Relaxed structures from a DFT study of interstitial O in amorphous In-Ga-Zn oxide (In:Ga:Zn = 4:2:3)

They can include metastable forms and reference structures, such as a clean host or a free molecule. Learned potentials proposed many of the starting structures, and made any amorphous part.

A periodic cell (Ga16In32O97Zn24), relaxed in r2SCAN:
169
Lattice="12.8314 0 0 0 12.8314 0 0 0 12.8314" pbc="T T T"
Zn 0.696 1.522 0.108
O 4.784 2.665 0.179
Zn 7.298 9.443 0.171
O 0.768 12.326 0.21
O 6.57 5.396 0.295
O 5.456 10.297 0.291
In 6.749 1.755 0.355
O 12.383 4.507 0.364
O 2.187 9.385 0.364
O 9.588 12.579 0.448
Zn 4.057 8.978 0.592
O 8.65 2.722 0.739
Zn 8.421 6.219 0.782
O 2.008 2.312 1.103
In 1.706 4.368 1.145
O 1.996 6.49 1.056
In 3.683 0.984 1.202
O 7.709 7.9 1.233
O 5.769 0.332 1.463
In 10.365 1.622 1.545
O 5.802 5.585 1.547
O 11.825 7.156 1.454
Zn 11.425 9.131 1.637
In 1.623 10.94 1.609
Zn 5.011 3.824 1.759
O 7.708 10.624 1.779
O 9.093 5.106 2.219
O 3.511 11.712 2.173
In 11.327 5.077 2.271
Zn 3.557 6.389 2.341
O 4.582 8.013 2.261
In 5.71 11.19 2.265
O 6.544 2.862 2.442
In 9.377 11.665 2.371
O 11.268 12.692 2.38
O 3.424 4.467 2.624
Zn 6.345 7.218 2.552
O 0.379 9.441 2.606
Ga 8.306 3.353 2.712
In 0.824 7.347 2.718
O 11.162 3.075 2.842
Zn 8.224 8.949 2.874
O 0.556 5.17 3.009
O 10.078 9.676 2.969
O 3.905 1.467 3.329
O 8.939 1.581 3.31
Zn 5.888 1.312 3.521
O 1.137 11.924 3.476
O 6.124 9.611 3.762
Ga 12.316 12.633 3.831
O 7.807 7.243 3.889
O 10.852 6.25 3.992
O 2.606 7.268 3.982
Zn 3.463 3.161 4.14
Ga 9.057 5.909 4.127
O 5.539 12.281 4.178
In 3.328 12.367 4.227
In 4.32 8.578 4.282
O 8.628 11.768 4.347
O 8.763 4.068 4.449
O 1.608 2.767 4.466
Ga 0.704 4.329 4.62
In 0.623 10.065 4.661
In 10.543 2.675 4.85
O 2.95 10.174 4.808
O 0.172 7.897 4.884
Zn 9.986 10.152 4.964
O 11.649 11.275 4.982
Ga 8.281 0.651 5.098
O 12.284 1.137 5.101
O 5.398 6.979 5.101
O 6.902 1.993 5.232
In 6.778 10.884 5.337
O 11.982 4.01 5.558
Ga 1.15 1.566 5.764
O 2.142 0.057 5.88
O 4.268 3.49 5.924
Zn 5.055 5.28 5.868
In 11.294 7.029 5.875
In 1.8 7.17 6.003
O 8.276 9.428 6.014
O 9.79 1.111 6.054
Zn 7.759 3.591 6.051
O 1.599 5.13 6.069
O 9.175 6.589 6.077
In 7.207 7.475 6.121
Zn 11.212 12.651 6.439
O 11.06 9.018 6.579
O 5.166 10.368 6.568
O 7.36 12.561 6.56
Zn 5.629 1.954 6.702
O 6.859 5.173 6.685
Ga 3.311 10.004 6.661
O 1.043 10.245 6.732
O 3.419 8.153 6.83
O 9.499 3.544 7.044
O 4.433 0.653 7.378
O 1.226 2.459 7.406
In 2.847 4.03 7.512
In 12.473 3.986 7.578
Zn 9.434 5.415 7.579
Zn 9.454 9.481 7.622
Zn 1.643 12.04 7.604
O 11.434 5.864 7.708
Ga 12.581 9.327 7.679
O 4.334 5.536 7.789
O 0.631 7.72 7.782
O 10.073 11.539 7.823
O 12.553 12.719 7.925
Ga 8.387 12.254 8.044
O 6.178 7.801 8.154
O 3.179 10.922 8.241
In 5.267 11.653 8.242
Ga 4.371 7.327 8.264
O 6.45 2.692 8.441
In 6.313 4.779 8.711
In 9.572 2.525 8.782
O 7.239 11.031 8.754
O 11.709 2.512 8.87
O 1.264 4.799 8.851
Ga 3.752 1.288 8.969
O 8.394 0.866 9.202
Ga 0.326 1.311 9.218
O 8.39 5.146 9.181
O 9.042 8.559 9.241
Ga 11.496 11.731 9.219
O 2.097 0.481 9.265
In 0.072 6.488 9.303
O 11.84 9.893 9.262
O 3.561 3.059 9.397
O 3.342 7.671 9.745
In 6.965 9.186 9.73
Zn 3.245 9.602 9.828
O 5.179 0.448 9.867
Ga 6.772 1.514 9.964
O 5.093 10.309 10.137
Zn 1.944 3.753 10.383
In 8.997 6.647 10.433
O 5.355 5.202 10.513
O 11.736 5.278 10.544
O 1.636 10.291 10.539
O 12.587 12.718 10.479
O 10.257 11.664 10.679
O 9.825 2.816 10.813
O 0.749 2.349 10.875
In 10.208 9.556 10.876
O 7.165 7.532 11.068
In 1.796 12.216 11.111
O 0.681 7.4 11.209
O 6.984 2.882 11.267
In 11.758 3.328 11.348
Zn 4.521 3.748 11.445
O 10.448 7.649 11.511
O 8.16 10.115 11.451
O 6.979 0.249 11.639
In 5.269 11.807 11.633
Ga 5.851 6.485 11.722
In 2.641 6.787 11.696
Zn 8.559 12.034 11.657
Ga 8.581 3.613 11.867
O 2.693 4.673 11.901
Zn 0.672 9.341 11.885
O 9.155 5.311 12.098
O 3.494 12.762 12.174
In 11.931 6.44 12.312
O 4.448 7.386 12.38
In 11.528 12.222 12.387
O 11.727 10.008 12.642
O 11.642 1.612 12.727

A periodic cell (Ga16In32O97Zn24), relaxed in HSE06:
169
Lattice="12.8314 0 0 0 12.8314 0 0 0 12.8314" pbc="T T T"
Zn 0.691 1.495 0.147
O 4.795 2.671 0.16
Zn 7.289 9.45 0.18
O 0.761 12.309 0.217
In 6.75 1.761 0.341
O 6.562 5.429 0.292
O 5.446 10.311 0.298
O 12.377 4.514 0.386
O 2.184 9.395 0.39
O 9.61 12.56 0.457
Zn 4.057 8.973 0.594
O 8.655 2.712 0.724
Zn 8.421 6.205 0.793
O 2.019 2.325 1.086
O 1.978 6.48 1.058
In 3.695 0.997 1.199
In 1.704 4.371 1.15
O 7.723 7.902 1.238
O 11.819 7.145 1.446
O 5.769 0.348 1.454
In 10.354 1.609 1.549
O 5.82 5.588 1.521
Zn 11.43 9.125 1.642
In 1.627 10.938 1.623
Zn 5.023 3.832 1.737
O 7.702 10.639 1.781
O 9.099 5.094 2.227
O 3.506 11.727 2.176
In 11.326 5.077 2.283
Zn 3.533 6.395 2.344
O 4.588 8 2.265
In 5.715 11.21 2.261
O 6.554 2.873 2.433
In 9.375 11.657 2.372
O 11.249 12.697 2.409
Zn 6.353 7.214 2.541
O 3.432 4.468 2.605
O 0.381 9.424 2.618
Ga 8.315 3.348 2.715
In 0.816 7.34 2.722
O 11.152 3.075 2.827
Zn 8.216 8.952 2.875
O 0.548 5.176 3.016
O 10.069 9.68 2.965
O 3.909 1.468 3.319
O 8.937 1.585 3.293
Zn 5.893 1.322 3.514
O 1.126 11.895 3.48
O 6.114 9.628 3.758
Ga 12.313 12.613 3.841
O 7.805 7.228 3.893
O 10.849 6.236 4.007
O 2.595 7.29 3.98
Zn 3.458 3.164 4.125
Ga 9.056 5.901 4.142
O 5.537 12.282 4.167
In 3.34 12.366 4.217
In 4.324 8.578 4.265
O 8.621 11.774 4.333
O 1.603 2.777 4.439
O 8.783 4.057 4.455
Ga 0.709 4.337 4.625
In 0.623 10.052 4.662
In 10.566 2.665 4.82
O 2.966 10.168 4.811
O 0.165 7.889 4.897
Zn 9.979 10.159 4.959
O 11.65 11.263 4.992
Ga 8.288 0.651 5.1
O 12.307 1.122 5.098
O 5.396 7.009 5.127
O 6.905 1.983 5.238
In 6.772 10.891 5.332
O 11.994 3.982 5.559
Ga 1.171 1.575 5.74
O 2.164 0.067 5.858
O 4.26 3.502 5.916
Zn 5.064 5.292 5.882
In 11.288 7.019 5.884
O 9.811 1.125 6.017
O 1.618 5.149 6.05
In 1.795 7.182 6.004
O 8.265 9.429 6.008
Zn 7.777 3.582 6.058
O 9.17 6.585 6.085
In 7.209 7.478 6.122
Zn 11.224 12.658 6.445
O 7.387 12.549 6.548
O 11.052 8.998 6.582
O 5.177 10.396 6.579
Zn 5.608 1.97 6.702
O 6.859 5.164 6.685
Ga 3.338 9.999 6.653
O 1.028 10.236 6.72
O 3.402 8.153 6.845
O 9.476 3.534 7.096
O 4.436 0.654 7.404
O 1.265 2.483 7.363
In 2.851 4.039 7.501
In 12.491 3.966 7.569
Zn 9.437 5.407 7.595
Zn 9.451 9.478 7.617
Zn 1.645 12.039 7.58
O 11.446 5.838 7.699
Ga 12.574 9.317 7.669
O 4.338 5.535 7.799
O 0.617 7.711 7.788
O 10.068 11.551 7.831
O 12.559 12.7 7.941
Ga 8.379 12.252 8.049
O 6.17 7.828 8.147
O 3.172 10.916 8.225
Ga 4.375 7.327 8.261
In 5.249 11.662 8.257
O 6.415 2.7 8.45
In 6.321 4.777 8.709
In 9.621 2.485 8.792
O 11.73 2.47 8.815
O 1.262 4.8 8.822
O 7.216 11.057 8.767
Ga 3.744 1.294 8.983
O 8.388 0.879 9.188
O 8.359 5.221 9.183
O 9.017 8.588 9.249
O 11.835 9.885 9.25
Ga 11.496 11.713 9.22
O 2.091 0.484 9.281
Ga 0.313 1.281 9.251
In 0.07 6.473 9.296
O 3.54 3.061 9.403
O 3.361 7.67 9.749
In 6.953 9.209 9.725
Zn 3.242 9.601 9.819
O 5.173 0.464 9.884
Ga 6.767 1.522 9.955
O 5.087 10.334 10.144
Zn 1.907 3.751 10.362
O 5.372 5.192 10.514
In 8.945 6.686 10.453
O 12.587 12.695 10.493
O 11.816 5.25 10.571
O 1.655 10.299 10.565
O 10.264 11.653 10.683
O 9.866 2.854 10.802
O 0.723 2.345 10.879
In 10.204 9.553 10.872
O 7.125 7.566 11.072
In 1.799 12.213 11.123
O 0.688 7.395 11.207
O 7.02 2.866 11.262
In 11.774 3.332 11.41
Zn 4.479 3.746 11.416
O 10.479 7.635 11.443
O 8.171 10.105 11.461
O 6.974 0.238 11.647
In 5.262 11.82 11.64
Ga 5.829 6.491 11.712
In 2.631 6.774 11.684
Zn 8.557 12.02 11.68
Ga 8.601 3.614 11.858
O 2.667 4.674 11.882
Zn 0.683 9.335 11.896
O 9.142 5.323 12.086
O 3.488 12.764 12.183
In 11.939 6.443 12.307
O 4.421 7.373 12.38
In 11.529 12.204 12.386
O 11.722 10.002 12.641
O 11.64 1.6 12.75

A periodic cell (Ga16In32O97Zn24, charge -1, net moment 1 μB), relaxed in r2SCAN:
169
Lattice="12.8314 0 0 0 12.8314 0 0 0 12.8314" pbc="T T T"
Zn 0.71 1.425 0.023
O 6.904 5.041 0.046
O 4.797 2.758 0.148
Zn 7.27 9.41 0.176
O 0.722 12.224 0.179
In 6.778 1.765 0.284
O 2.254 9.344 0.318
O 5.44 10.226 0.271
O 12.353 4.435 0.433
O 9.576 12.541 0.436
Zn 4.112 8.835 0.556
O 8.678 2.788 0.753
Zn 8.368 6.203 0.826
O 5.66 0.206 1.082
O 1.931 2.257 1.096
In 1.651 4.337 1.085
In 3.69 1.104 1.151
O 2.118 6.462 1.153
O 7.609 7.866 1.271
O 11.809 7.116 1.386
In 10.347 1.614 1.53
Zn 5.371 4.123 1.474
Zn 11.433 9.072 1.64
In 1.676 10.898 1.569
O 7.693 10.624 1.764
In 5.686 11.205 2.217
O 3.523 11.688 2.177
O 9.068 5.125 2.268
In 11.308 5.083 2.295
O 4.529 7.982 2.271
O 6.56 2.78 2.35
O 3.336 4.315 2.435
Zn 3.687 6.223 2.409
In 9.375 11.654 2.36
O 11.262 12.695 2.373
Zn 6.35 7.164 2.634
O 0.412 9.396 2.569
Ga 8.313 3.323 2.708
In 0.895 7.312 2.719
O 5.473 5.495 2.799
O 11.092 3.073 2.863
Zn 8.183 8.966 2.884
O 10.073 9.659 2.942
O 0.521 5.182 3.037
O 3.911 1.467 3.293
O 8.88 1.519 3.271
O 1.141 11.899 3.441
Zn 5.863 1.428 3.598
O 6.09 9.641 3.736
Ga 12.333 12.644 3.807
Zn 3.486 3.21 4.046
O 10.839 6.249 4.029
O 2.647 7.201 4.031
O 7.831 7.297 3.952
O 5.584 12.341 4.091
Ga 9.037 5.913 4.158
In 3.322 12.378 4.19
In 4.307 8.582 4.269
O 8.64 11.739 4.335
O 1.64 2.802 4.488
O 8.759 4.048 4.462
Ga 0.712 4.353 4.648
In 0.632 10.065 4.635
O 2.958 10.175 4.824
In 10.562 2.711 4.888
O 0.189 7.909 4.89
Zn 9.991 10.157 4.945
Ga 8.286 0.655 5.04
O 11.662 11.283 4.955
O 12.313 1.152 5.075
O 6.891 2.013 5.237
O 5.375 7.139 5.309
In 6.761 10.916 5.313
O 12.005 4.022 5.618
Ga 1.161 1.598 5.773
Zn 5.08 5.326 5.804
O 2.158 0.084 5.856
O 4.264 3.535 5.871
In 11.302 7.038 5.908
O 9.796 1.114 5.98
In 1.805 7.195 6.047
O 8.253 9.472 6.017
Zn 7.756 3.586 6.075
O 1.628 5.163 6.055
O 9.17 6.614 6.105
In 7.223 7.54 6.187
Zn 11.214 12.677 6.404
O 11.032 9.051 6.54
O 7.367 12.586 6.522
O 5.167 10.447 6.583
Zn 5.594 1.989 6.701
O 6.865 5.186 6.687
Ga 3.333 10.029 6.681
O 1.038 10.281 6.712
O 3.352 8.2 6.964
O 9.487 3.534 7.078
O 4.423 0.681 7.407
O 1.194 2.476 7.432
In 2.837 4.074 7.501
Zn 9.389 5.415 7.568
Ga 12.565 9.366 7.632
Zn 9.439 9.556 7.607
Zn 1.647 12.063 7.581
In 12.441 4.019 7.668
O 4.333 5.563 7.772
O 11.368 5.877 7.762
O 0.54 7.727 7.776
O 10.053 11.586 7.791
O 12.542 12.759 7.896
Ga 8.374 12.32 8.025
O 6.18 7.844 8.213
Ga 4.385 7.337 8.307
O 3.18 10.942 8.267
In 5.26 11.689 8.306
O 6.431 2.701 8.418
In 6.275 4.776 8.692
O 1.258 4.909 8.787
O 7.249 11.097 8.795
O 11.649 2.518 8.942
In 9.486 2.701 8.928
Ga 3.72 1.316 8.994
O 2.074 0.471 9.239
O 8.414 0.934 9.17
Ga 0.31 1.326 9.208
O 8.376 5.114 9.213
O 8.969 8.607 9.195
O 11.826 9.957 9.192
Ga 11.465 11.781 9.18
O 3.486 3.083 9.418
In 12.771 6.596 9.382
In 6.946 9.215 9.779
O 5.144 0.503 9.914
O 3.449 7.704 9.851
Zn 3.269 9.631 9.867
Ga 6.781 1.514 9.962
O 5.104 10.381 10.201
Zn 1.76 3.856 10.345
In 9.018 6.697 10.366
O 5.285 5.187 10.462
O 1.592 10.228 10.518
O 12.561 12.713 10.461
O 12.012 5.066 10.569
O 10.246 11.637 10.654
O 10.913 7.531 10.767
In 10.287 9.512 10.788
O 0.746 2.313 10.879
O 9.692 3.04 10.94
O 7.19 7.48 11.081
In 1.757 12.159 11.059
O 6.989 2.871 11.232
Zn 4.407 3.689 11.323
O 0.751 7.306 11.305
In 11.694 3.212 11.396
O 8.255 10.006 11.493
O 7.039 0.226 11.561
Zn 8.556 11.955 11.637
In 2.737 6.74 11.71
Ga 6.001 6.267 11.767
In 5.245 11.896 11.757
O 2.617 4.636 11.883
Zn 0.698 9.226 11.893
Ga 8.413 3.917 12.001
O 9.472 5.554 12.164
O 3.392 12.789 12.159
In 11.817 6.307 12.268
In 11.501 12.146 12.377
O 4.579 7.098 12.544
O 11.678 9.891 12.588
O 11.629 1.525 12.721

A periodic cell (Ga16In32O97Zn24, charge -1, net moment 1 μB), relaxed in HSE06:
169
Lattice="12.8314 0 0 0 12.8314 0 0 0 12.8314" pbc="T T T"
O 4.815 2.686 0.074
Zn 7.248 9.369 0.179
In 6.757 1.769 0.285
O 5.43 10.315 0.287
O 0.723 12.261 0.256
O 12.389 4.504 0.397
O 2.173 9.366 0.407
O 9.61 12.535 0.452
Zn 0.571 1.362 0.578
Zn 4.059 8.939 0.605
O 8.662 2.693 0.67
O 6.264 5.567 0.68
Zn 8.272 6.089 0.804
O 2.028 6.488 1.046
O 2.006 2.317 1.073
In 1.745 4.387 1.055
In 3.736 1.081 1.175
O 7.704 7.851 1.266
O 11.827 7.132 1.428
O 5.795 0.403 1.468
Zn 5.228 4.112 1.469
In 10.289 1.591 1.565
In 1.656 10.914 1.635
Zn 11.395 9.09 1.654
O 7.701 10.639 1.716
O 9.103 5.072 2.226
O 4.637 7.926 2.205
In 5.738 11.247 2.223
O 3.527 11.716 2.171
O 3.498 4.362 2.349
In 11.338 5.074 2.295
O 6.54 2.973 2.37
Zn 6.33 6.9 2.435
In 9.382 11.598 2.357
O 11.237 12.703 2.421
Zn 3.58 6.295 2.54
O 0.362 9.42 2.607
Ga 8.294 3.371 2.735
In 0.865 7.351 2.654
O 11.156 3.057 2.825
Zn 8.077 8.924 2.896
O 0.576 5.196 2.988
O 10.018 9.631 2.968
O 3.916 1.458 3.295
O 8.877 1.596 3.259
Zn 5.904 1.379 3.459
O 1.121 11.892 3.469
O 5.356 5.595 3.673
O 6.167 9.675 3.711
O 7.768 7.198 3.925
Ga 12.309 12.614 3.85
Zn 3.528 3.214 3.997
O 10.847 6.228 4.011
O 2.613 7.339 3.965
O 5.566 12.309 4.147
Ga 9.05 5.915 4.162
In 4.394 8.608 4.161
In 3.379 12.369 4.199
O 8.623 11.782 4.308
O 1.663 2.808 4.379
O 8.805 4.061 4.467
Ga 0.754 4.357 4.591
In 0.619 10.047 4.646
In 10.586 2.703 4.835
O 3.008 10.163 4.791
O 0.171 7.89 4.876
Zn 9.978 10.129 4.951
O 11.639 11.264 4.983
Ga 8.292 0.662 5.07
O 12.352 1.138 5.091
O 6.907 1.992 5.206
In 6.787 10.918 5.314
O 5.334 7.255 5.41
O 12.041 4.008 5.532
Ga 1.235 1.603 5.684
Zn 5.167 5.29 5.674
O 2.191 0.072 5.828
O 4.277 3.49 5.856
In 11.319 7.012 5.89
O 9.836 1.124 5.959
O 1.679 5.183 5.986
In 1.81 7.217 5.985
O 8.27 9.453 6.017
Zn 7.761 3.592 6.054
O 9.201 6.606 6.106
In 7.248 7.503 6.162
Zn 11.24 12.67 6.441
O 7.415 12.56 6.537
Zn 5.568 2.008 6.648
O 11.031 9.004 6.564
Ga 3.398 9.991 6.624
O 5.218 10.408 6.578
O 6.876 5.202 6.66
O 1.005 10.245 6.692
O 3.329 8.184 6.935
O 9.469 3.53 7.066
O 1.334 2.512 7.303
O 4.45 0.656 7.389
In 2.905 4.07 7.426
In 12.536 3.966 7.542
Zn 1.657 12.029 7.542
Zn 9.446 5.399 7.595
Ga 12.556 9.33 7.641
Zn 9.445 9.478 7.631
O 11.447 5.809 7.701
O 0.55 7.701 7.74
O 4.38 5.53 7.786
O 10.071 11.56 7.83
O 12.573 12.659 7.932
Ga 8.376 12.242 8.053
O 6.167 7.815 8.237
O 3.178 10.917 8.19
Ga 4.365 7.319 8.26
In 5.253 11.665 8.263
O 6.394 2.732 8.404
O 11.725 2.398 8.636
O 1.293 4.846 8.741
In 6.3 4.821 8.694
In 9.648 2.48 8.76
O 7.217 11.057 8.791
Ga 3.734 1.302 8.953
O 8.384 0.898 9.157
Ga 0.301 1.269 9.206
O 8.355 5.209 9.17
O 11.828 9.872 9.239
Ga 11.488 11.698 9.219
O 2.09 0.479 9.256
In 0.071 6.481 9.286
O 8.981 8.58 9.252
O 3.555 3.071 9.392
O 3.279 7.669 9.708
In 6.918 9.187 9.773
Zn 3.204 9.604 9.792
O 5.166 0.484 9.872
Ga 6.755 1.542 9.887
O 5.06 10.341 10.131
Zn 1.879 3.781 10.277
In 8.882 6.676 10.466
O 12.559 12.7 10.492
O 5.444 5.173 10.585
O 11.904 5.205 10.584
O 1.669 10.362 10.604
O 0.707 2.366 10.731
O 10.239 11.623 10.674
O 9.959 2.851 10.768
In 10.192 9.519 10.871
In 1.773 12.293 11.144
O 7.075 2.833 11.207
O 0.68 7.42 11.196
O 7.106 7.539 11.173
Zn 4.427 3.711 11.306
O 10.496 7.581 11.37
In 11.849 3.296 11.471
O 8.161 10.059 11.476
O 6.959 0.203 11.643
In 5.235 11.816 11.629
In 2.637 6.798 11.66
Zn 8.523 11.968 11.705
Ga 8.653 3.567 11.8
O 2.632 4.687 11.816
Ga 5.846 6.413 11.887
Zn 0.686 9.352 11.894
O 9.043 5.301 12.083
O 3.48 12.787 12.2
In 11.953 6.436 12.291
O 4.423 7.46 12.258
In 11.505 12.174 12.362
O 11.69 9.972 12.63
O 11.647 1.574 12.804

A periodic cell (Ga16In32O96Zn24), relaxed in r2SCAN:
168
Lattice="12.8314 0 0 0 12.8314 0 0 0 12.8314" pbc="T T T"
Zn 0.692 1.465 0.037
Zn 7.242 9.437 0.148
O 4.802 2.751 0.23
O 0.782 12.231 0.204
O 12.407 4.508 0.346
O 5.399 10.212 0.3
In 6.762 1.717 0.356
O 2.189 9.142 0.393
O 9.515 12.67 0.479
O 8.631 2.869 0.743
Zn 4.143 8.824 0.689
Zn 8.181 6.274 0.806
O 5.632 0.127 1.048
O 1.947 2.222 1.15
In 3.669 1 1.173
In 1.717 4.258 1.222
O 1.968 6.38 1.345
O 7.483 7.925 1.268
O 11.882 7.154 1.476
In 10.3 1.654 1.558
In 1.637 10.821 1.593
Zn 11.42 9.108 1.676
Zn 5.213 3.914 1.767
O 7.691 10.689 1.769
O 6.682 5.169 1.923
O 9.33 5.329 2.098
In 5.688 11.166 2.247
O 3.499 11.625 2.154
O 11.351 12.598 2.223
In 11.416 5.011 2.254
O 4.612 7.788 2.316
O 6.614 2.566 2.396
Ga 8.026 3.863 2.417
In 9.338 11.76 2.435
O 3.549 4.353 2.624
Zn 3.519 6.253 2.625
Zn 6.351 6.957 2.743
O 0.389 9.394 2.659
O 11.232 3.014 2.823
Zn 8.159 8.979 2.806
In 0.745 7.293 2.881
O 10.042 9.693 2.921
O 0.599 5.066 3.067
O 3.942 1.394 3.298
O 9.186 1.206 3.44
O 1.15 11.872 3.46
Zn 5.91 1.315 3.683
Ga 12.307 12.565 3.743
O 6.097 9.588 3.778
O 7.969 7.282 3.894
O 11.038 6.202 4.032
Zn 3.493 3.069 4.149
Ga 9.223 5.936 4.056
O 2.598 7.217 4.101
O 5.572 12.265 4.125
O 8.731 4.083 4.205
In 3.313 12.322 4.184
In 4.327 8.537 4.301
O 8.616 11.636 4.428
O 1.641 2.704 4.499
Ga 0.671 4.226 4.667
In 0.648 10.068 4.705
In 10.521 2.544 4.767
O 2.97 10.169 4.797
O 5.497 6.891 4.949
Zn 9.951 10.121 4.914
O 12.283 1.041 5.049
O 0.221 7.907 4.985
O 11.638 11.22 4.952
Ga 8.363 0.579 5.119
O 6.983 1.982 5.248
In 6.786 10.845 5.357
O 11.957 3.849 5.571
Ga 1.132 1.487 5.764
Zn 5.109 5.217 5.779
O 4.285 3.461 5.912
Zn 7.836 3.638 5.894
In 11.335 7.03 5.922
O 2.158 12.828 5.877
O 9.272 6.51 6.045
In 7.34 7.43 6.026
O 8.364 9.402 6.024
O 1.526 5.082 6.125
In 1.816 7.123 6.115
O 9.81 1.064 6.204
Zn 11.261 12.582 6.436
O 6.891 5.139 6.616
O 5.169 10.429 6.6
O 7.352 12.573 6.55
Zn 5.744 1.889 6.738
O 3.5 8.191 6.705
O 11.166 8.961 6.727
Ga 3.317 10.061 6.654
O 1.099 10.214 6.777
O 9.5 3.568 6.986
O 4.444 0.68 7.389
O 1.22 2.399 7.404
In 2.871 4.017 7.5
In 12.506 3.941 7.568
Zn 9.492 5.407 7.614
Zn 9.515 9.479 7.637
Zn 1.673 12.04 7.634
O 4.366 5.587 7.679
O 11.508 5.837 7.718
Ga 12.681 9.291 7.795
O 6.402 7.862 7.934
O 10.114 11.502 7.871
O 12.577 12.689 7.942
Ga 4.628 7.404 7.957
O 0.806 7.716 7.959
Ga 8.451 12.297 7.992
O 3.208 10.909 8.276
In 5.276 11.716 8.287
O 6.515 2.655 8.439
In 6.339 4.719 8.636
In 9.598 2.481 8.687
O 7.271 11.115 8.709
O 11.723 2.505 8.907
O 1.274 4.755 8.886
Ga 3.765 1.322 8.987
O 8.354 5.237 9.136
O 8.442 0.861 9.2
Ga 0.361 1.309 9.217
O 2.122 0.476 9.258
O 3.554 3.099 9.342
O 9.083 8.607 9.291
Ga 11.523 11.723 9.271
In 0.064 6.408 9.352
O 11.933 9.892 9.371
O 4.036 7.793 9.664
In 7.045 9.358 9.71
O 5.173 0.499 9.901
Zn 3.415 9.644 9.879
Ga 6.799 1.495 9.979
O 5.182 10.462 10.202
Zn 2.01 3.775 10.443
O 5.403 5.205 10.446
In 8.75 6.74 10.461
O 12.618 12.728 10.502
O 11.65 5.278 10.582
O 1.766 10.203 10.592
O 9.786 2.914 10.745
O 10.312 11.652 10.753
O 0.78 2.359 10.889
Ga 5.231 6.97 10.879
In 10.247 9.535 10.945
O 6.896 7.69 10.951
In 1.791 12.171 11.079
O 6.911 2.881 11.275
In 11.751 3.295 11.319
O 0.6 7.385 11.264
O 8.2 10.124 11.493
O 7.053 0.281 11.574
Zn 4.589 3.917 11.572
O 10.237 7.617 11.65
Zn 8.594 12.041 11.659
Ga 8.507 3.64 11.788
In 5.276 11.906 11.788
Zn 0.641 9.356 11.869
O 2.656 4.711 12.005
O 8.663 5.393 12.063
O 3.425 12.82 12.136
In 2.365 6.853 12.219
In 11.786 6.437 12.34
O 4.338 7.209 12.421
In 11.512 12.213 12.511
O 11.618 1.613 12.724
O 11.735 9.97 12.663
